Relaxed structures: P-6m2 WC(11-20) on P-62m Pt2Ge(11-21)

4 cells of WC(11-20) on 1 of Pt2Ge(11-21), with [1-10-2] along [1-213]; the film is strained by +2.6% and −2.9% in the plane and +0.1% along its normal. The learned potential PET-MAD placed the film on the substrate, for up to three pairs of terminations. DFT then relaxed up to 6 Å on each side of the interface, with the rest of the substrate held and the rest of the film rigid, and the same atoms of each slab alone.

The interface (32 C, 15 Ge, 30 Pt and 32 W atoms), relaxed in r2SCAN+rVV10:
109
Lattice="7.5916 0 0 1.3085 7.478 0 0 0 35.84" pbc="T T F"
Ge 1.921 6.757 6.568
Pt 3.5 4.883 6.851
Pt 0.481 1.737 7.122
Pt 5.335 2.682 7.128
Pt 7.113 7.304 7.119
Ge 2.77 2.581 7.185
Ge 5.897 5.19 7.183
Pt 2.943 0.032 7.527
Pt 8.377 4.59 7.537
Ge 6.328 1.514 9.004
Pt 1.703 7.021 9.135
Pt 3.732 2.045 9.426
Pt 6.246 4.157 9.427
Pt 3.501 4.861 9.581
Pt 0.966 2.278 9.933
Pt 6.491 6.925 9.926
Ge 0.864 4.939 10.083
Ge 3.903 7.474 10.074
Ge 4.639 3.516 11.366
Pt 6.291 1.548 11.535
Pt 2.122 3.961 11.909
Pt 4.633 6.071 11.909
Pt 1.842 6.843 11.967
Pt 3.5 1.444 12.302
Pt 6.874 4.279 12.302
Ge 0.925 1.916 12.486
Ge 6.852 6.899 12.484
Ge 2.911 5.565 13.843
Pt 4.544 3.617 13.855
Pt 1.586 0.595 14.444
Pt 6.39 1.428 14.391
Pt 8.035 6.018 14.443
Ge 3.848 1.436 14.824
Ge 6.811 3.939 14.822
Pt 1.926 3.456 14.852
Pt 5.157 6.167 14.854
Ge 7.382 0.248 16.342
Pt 2.679 5.834 16.466
Pt 4.929 0.448 16.771
Pt 7.595 2.704 16.768
Ge 2.693 3.281 17.157
Ge 5.188 5.377 17.158
Pt 1.848 0.848 17.781
Pt 5.059 2.998 17.833
Pt 7.733 5.779 17.769
W 6.544 1.23 19.207
W 1.078 3.19 19.223
W 3.343 5.039 19.159
W 5.556 6.951 19.221
C 4.497 1.558 19.354
C 6.573 3.302 19.355
C 1.255 5.263 19.367
C 3.483 7.134 19.366
W 2.697 1.285 20.634
C 2.752 3.47 20.593
W 7.152 5.028 20.634
C 4.991 5.349 20.593
C 0.544 1.592 20.671
W 4.931 3.148 20.65
W 1.798 6.878 20.684
C 7.221 7.201 20.669
W 6.5 1.281 22.131
C 4.328 1.602 22.111
W 1.124 3.157 22.114
C 6.557 3.475 22.111
W 3.355 5.025 22.103
C 1.184 5.337 22.116
W 5.579 6.9 22.114
C 3.421 7.216 22.117
W 2.698 1.292 23.564
C 0.537 1.606 23.575
W 4.921 3.16 23.564
C 2.759 3.479 23.567
W 7.144 5.028 23.564
C 4.98 5.345 23.567
W 1.781 6.897 23.571
C 7.208 7.21 23.575
W 6.492 1.292 25.031
C 4.324 1.608 25.026
W 1.126 3.161 25.031
C 6.549 3.477 25.026
W 3.351 5.031 25.031
C 1.183 5.347 25.026
W 5.576 6.9 25.031
C 3.408 7.216 25.026
W 2.701 1.286 26.473
C 0.531 1.606 26.476
W 4.926 3.155 26.473
C 2.756 3.475 26.476
W 7.151 5.025 26.473
C 4.981 5.345 26.476
W 1.784 6.894 26.473
C 7.206 7.214 26.476
C 4.335 1.595 27.945
C 6.56 3.464 27.945
C 1.194 5.334 27.945
C 3.419 7.203 27.945
W 6.497 1.285 27.976
W 1.13 3.155 27.976
W 3.355 5.024 27.976
W 5.58 6.894 27.976
W 2.642 1.352 29.283
C 0.608 1.516 29.25
W 4.867 3.222 29.283
C 2.833 3.385 29.25
W 7.092 5.091 29.283
C 5.058 5.255 29.25
W 1.725 6.961 29.283
C 7.283 7.124 29.25

The strained slab of P-6m2 WC(11-20) alone (32 C and 32 W atoms), relaxed in r2SCAN+rVV10:
64
Lattice="7.5916 0 0 1.3085 7.478 0 0 0 23.04" pbc="T T F"
C 1.759 0.079 6.546
W 6.019 1.786 6.513
C 3.984 1.948 6.546
W 0.652 3.656 6.513
C 6.209 3.818 6.546
W 2.877 5.525 6.513
C 8.434 5.687 6.546
W 5.102 7.395 6.513
C 5.49 0.156 7.866
W 2.279 1.719 7.864
C 7.715 2.026 7.866
W 4.504 3.589 7.864
C 2.349 3.895 7.866
W 6.729 5.458 7.864
C 4.574 5.764 7.866
W 1.363 7.328 7.864
C 1.682 0.17 9.342
W 6.071 1.724 9.343
C 3.908 2.04 9.342
W 0.704 3.593 9.343
C 6.133 3.909 9.342
W 2.929 5.463 9.343
C 8.358 5.779 9.342
W 5.154 7.332 9.343
C 5.476 0.173 10.797
W 2.272 1.727 10.789
C 7.701 2.042 10.797
W 4.497 3.596 10.789
C 2.335 3.912 10.797
W 6.722 5.466 10.789
C 4.56 5.781 10.797
W 1.356 7.335 10.789
C 1.677 0.173 12.25
W 6.07 1.727 12.255
C 3.902 2.043 12.25
W 0.704 3.596 12.255
C 6.127 3.912 12.25
W 2.929 5.466 12.255
C 8.352 5.782 12.25
W 5.154 7.335 12.255
C 5.475 0.171 13.7
W 2.278 1.721 13.697
C 7.7 2.041 13.7
W 4.503 3.59 13.697
C 2.334 3.91 13.7
W 6.728 5.46 13.697
C 4.559 5.78 13.7
W 1.362 7.329 13.697
C 1.688 0.16 15.17
W 6.075 1.72 15.2
C 3.913 2.03 15.17
W 0.708 3.589 15.2
C 6.138 3.899 15.17
W 2.933 5.459 15.2
C 8.363 5.769 15.17
W 5.158 7.328 15.2
C 5.553 0.081 16.474
W 2.22 1.787 16.507
C 7.778 1.95 16.474
W 4.445 3.657 16.507
C 2.411 3.82 16.474
W 6.67 5.526 16.507
C 4.636 5.689 16.474
W 1.303 7.396 16.507
